Relaxed structures: Fm-3m Cu(100) on I4/mmm Ca4Bi2O(001)

13 cells of Cu(100) on 4 of Ca4Bi2O(001), with [05-1] along [010]; the film is strained by +3.8% and +3.8% in the plane and −5.7% along its normal. The learned potential PET-MAD placed the film on the substrate, for up to three pairs of terminations. DFT then relaxed up to 6 Å on each side of the interface, with the rest of the substrate held and the rest of the film rigid, and the same atoms of each slab alone.

The interface (Bi24Ca48Cu91O12), relaxed in r2SCAN+rVV10:
175
Lattice="9.4436 0 0 0 9.4436 0 0 0 48" pbc="T T F"
Ca 4.719 0 7.053
Ca 9.441 0 7.053
Ca 4.719 4.722 7.053
Ca 9.441 4.722 7.053
Bi 2.355 2.361 7.196
Bi 7.077 2.361 7.196
Bi 2.355 7.083 7.196
Bi 7.077 7.083 7.196
O 4.721 4.72 9.514
O 9.442 4.72 9.514
O 4.721 9.442 9.514
O 9.442 9.442 9.514
Ca 2.358 -0.001 9.578
Ca 7.08 -0.001 9.578
Ca 0 2.36 9.579
Ca 4.721 2.36 9.579
Ca 2.358 4.721 9.578
Ca 7.08 4.721 9.578
Ca 0 7.082 9.579
Ca 4.721 7.082 9.579
Bi 2.361 2.361 11.897
Bi 7.083 2.361 11.897
Bi 2.361 7.083 11.897
Bi 7.083 7.083 11.897
Ca 0 0 12.269
Ca 4.722 0 12.269
Ca 0 4.722 12.269
Ca 4.722 4.722 12.269
Ca 2.361 2.361 15.127
Ca 7.083 2.361 15.127
Ca 2.361 7.083 15.127
Ca 7.083 7.083 15.127
Bi 0 0 15.498
Bi 4.722 0 15.498
Bi 0 4.722 15.498
Bi 4.722 4.722 15.498
Ca 2.361 0 17.814
Ca 7.083 0 17.814
Ca 0 2.361 17.814
O 2.361 2.361 17.814
Ca 4.722 2.361 17.814
O 7.083 2.361 17.814
Ca 2.361 4.722 17.814
Ca 7.083 4.722 17.814
Ca 0 7.083 17.814
O 2.361 7.083 17.814
Ca 4.722 7.083 17.814
O 7.083 7.083 17.814
Bi 0 0 20.131
Bi 4.722 0 20.131
Bi 0 4.722 20.131
Bi 4.722 4.722 20.131
Ca 2.361 2.361 20.502
Ca 7.083 2.361 20.502
Ca 2.361 7.083 20.502
Ca 7.083 7.083 20.502
Ca 0 0 23.36
Ca 4.722 0 23.36
Ca 0 4.722 23.36
Ca 4.722 4.722 23.36
Bi 2.361 2.361 23.731
Bi 7.083 2.361 23.731
Bi 2.361 7.083 23.731
Bi 7.083 7.083 23.731
Ca 0.008 2.357 26.004
Ca 4.72 2.37 26.004
O 0.021 4.727 25.981
Ca 2.371 4.727 26.026
O 4.722 4.743 25.985
Ca 7.093 4.728 26.002
Ca 0.006 7.076 26.024
Ca 4.722 7.092 26.026
O 0.008 9.426 25.985
Ca 2.356 9.442 26.023
O 4.705 9.442 25.987
Ca 7.08 9.441 26.005
Bi 7.086 2.358 28.254
Bi 2.366 2.365 28.391
Bi 7.09 7.096 28.389
Bi 2.373 7.084 28.522
Ca 4.727 0.045 28.624
Ca 9.415 0.01 28.627
Ca 4.776 4.715 28.631
Ca 9.431 4.684 28.637
Cu 3.572 1.732 30.976
Cu 7.184 2.437 30.983
Cu 1.327 3.125 30.987
Cu 2.825 5.321 30.98
Cu 6.476 6.008 30.976
Cu 0.628 6.767 30.962
Cu 4.278 7.506 30.977
Cu 7.869 8.253 30.99
Cu 2.085 8.965 30.958
Cu 5.738 0.264 31.185
Cu 9.34 0.977 31.198
Cu 5.012 3.868 31.216
Cu 8.627 4.59 31.231
Cu 7.536 0.601 32.746
Cu 1.765 1.326 32.7
Cu 5.356 2.057 32.749
Cu 3.143 3.513 32.704
Cu 1.049 4.979 32.679
Cu 4.625 5.733 32.674
Cu 8.268 6.458 32.707
Cu 2.454 7.148 32.685
Cu 6.082 7.837 32.699
Cu 0.288 8.555 32.659
Cu 3.87 9.316 32.652
Cu 8.999 2.776 32.756
Cu 6.815 4.243 32.759
Cu 5.705 0.224 34.379
Cu 9.376 0.947 34.38
Cu 3.544 1.689 34.379
Cu 7.176 2.42 34.392
Cu 1.368 3.151 34.382
Cu 4.978 3.892 34.382
Cu 8.65 4.621 34.382
Cu 2.827 5.337 34.376
Cu 6.446 6.059 34.381
Cu 0.647 6.779 34.374
Cu 4.263 7.518 34.372
Cu 7.908 8.236 34.38
Cu 2.089 8.954 34.371
Cu 7.541 0.607 36.052
Cu 1.729 1.333 36.052
Cu 5.361 2.059 36.052
Cu 8.994 2.786 36.052
Cu 3.182 3.512 36.052
Cu 6.814 4.239 36.052
Cu 1.003 4.965 36.052
Cu 4.635 5.692 36.052
Cu 8.267 6.418 36.052
Cu 2.456 7.144 36.052
Cu 6.088 7.871 36.052
Cu 0.276 8.597 36.052
Cu 3.909 9.324 36.052
Cu 5.724 0.244 37.703
Cu 9.356 0.97 37.703
Cu 3.545 1.696 37.703
Cu 7.177 2.423 37.703
Cu 1.365 3.149 37.703
Cu 4.997 3.876 37.703
Cu 8.63 4.602 37.703
Cu 2.818 5.329 37.703
Cu 6.45 6.055 37.703
Cu 0.639 6.782 37.703
Cu 4.271 7.508 37.703
Cu 7.903 8.234 37.703
Cu 2.092 8.961 37.703
Cu 7.538 0.606 39.39
Cu 1.727 1.332 39.39
Cu 5.359 2.059 39.39
Cu 8.991 2.785 39.39
Cu 3.18 3.512 39.39
Cu 6.812 4.238 39.39
Cu 1 4.965 39.39
Cu 4.633 5.691 39.39
Cu 8.265 6.418 39.39
Cu 2.453 7.144 39.39
Cu 6.085 7.87 39.39
Cu 0.274 8.597 39.39
Cu 3.906 9.323 39.39
Cu 5.722 0.242 41.009
Cu 9.354 0.969 41.009
Cu 3.543 1.695 41.009
Cu 7.175 2.421 41.009
Cu 1.363 3.148 41.009
Cu 4.996 3.874 41.009
Cu 8.628 4.601 41.009
Cu 2.816 5.327 41.009
Cu 6.449 6.054 41.009
Cu 0.637 6.78 41.009
Cu 4.269 7.507 41.009
Cu 7.901 8.233 41.009
Cu 2.09 8.959 41.009

The strained slab of Fm-3m Cu(100) alone (Cu91), relaxed in r2SCAN+rVV10:
91
Lattice="9.4436 0 0 0 9.4436 0 0 0 23.04" pbc="T T F"
Cu 5.729 0.246 6.528
Cu 9.362 0.972 6.528
Cu 3.55 1.699 6.528
Cu 7.182 2.425 6.528
Cu 1.371 3.152 6.528
Cu 5.003 3.878 6.528
Cu 8.635 4.604 6.528
Cu 2.824 5.331 6.528
Cu 6.456 6.057 6.528
Cu 0.644 6.784 6.528
Cu 4.277 7.51 6.528
Cu 7.909 8.237 6.528
Cu 2.097 8.963 6.528
Cu 7.546 0.609 8.159
Cu 1.734 1.336 8.159
Cu 5.367 2.062 8.159
Cu 8.999 2.789 8.159
Cu 3.187 3.515 8.159
Cu 6.819 4.242 8.159
Cu 1.008 4.968 8.159
Cu 4.64 5.694 8.159
Cu 8.272 6.421 8.159
Cu 2.461 7.147 8.159
Cu 6.093 7.874 8.159
Cu 0.281 8.6 8.159
Cu 3.914 9.327 8.159
Cu 5.73 0.246 9.841
Cu 9.362 0.973 9.841
Cu 3.551 1.699 9.841
Cu 7.183 2.425 9.841
Cu 1.371 3.152 9.841
Cu 5.004 3.878 9.841
Cu 8.636 4.605 9.841
Cu 2.824 5.331 9.841
Cu 6.456 6.058 9.841
Cu 0.645 6.784 9.841
Cu 4.277 7.511 9.841
Cu 7.909 8.237 9.841
Cu 2.098 8.963 9.841
Cu 7.547 0.61 11.518
Cu 1.735 1.336 11.518
Cu 5.367 2.062 11.518
Cu 8.999 2.789 11.518
Cu 3.188 3.515 11.518
Cu 6.82 4.242 11.518
Cu 1.008 4.968 11.518
Cu 4.641 5.694 11.518
Cu 8.273 6.421 11.518
Cu 2.461 7.147 11.518
Cu 6.094 7.874 11.518
Cu 0.282 8.6 11.518
Cu 3.914 9.327 11.518
Cu 5.729 0.247 13.169
Cu 9.362 0.973 13.169
Cu 3.55 1.699 13.169
Cu 7.182 2.426 13.169
Cu 1.371 3.152 13.169
Cu 5.003 3.879 13.169
Cu 8.635 4.605 13.169
Cu 2.824 5.332 13.169
Cu 6.456 6.058 13.169
Cu 0.644 6.785 13.169
Cu 4.277 7.511 13.169
Cu 7.909 8.237 13.169
Cu 2.097 8.964 13.169
Cu 7.544 0.609 14.855
Cu 1.733 1.335 14.855
Cu 5.365 2.062 14.855
Cu 8.997 2.788 14.855
Cu 3.186 3.515 14.855
Cu 6.818 4.241 14.855
Cu 1.006 4.968 14.855
Cu 4.638 5.694 14.855
Cu 8.271 6.42 14.855
Cu 2.459 7.147 14.855
Cu 6.091 7.873 14.855
Cu 0.28 8.6 14.855
Cu 3.912 9.326 14.855
Cu 5.728 0.245 16.475
Cu 9.36 0.972 16.475
Cu 3.549 1.698 16.475
Cu 7.181 2.424 16.475
Cu 1.369 3.151 16.475
Cu 5.001 3.877 16.475
Cu 8.633 4.604 16.475
Cu 2.822 5.33 16.475
Cu 6.454 6.057 16.475
Cu 0.643 6.783 16.475
Cu 4.275 7.51 16.475
Cu 7.907 8.236 16.475
Cu 2.096 8.962 16.475
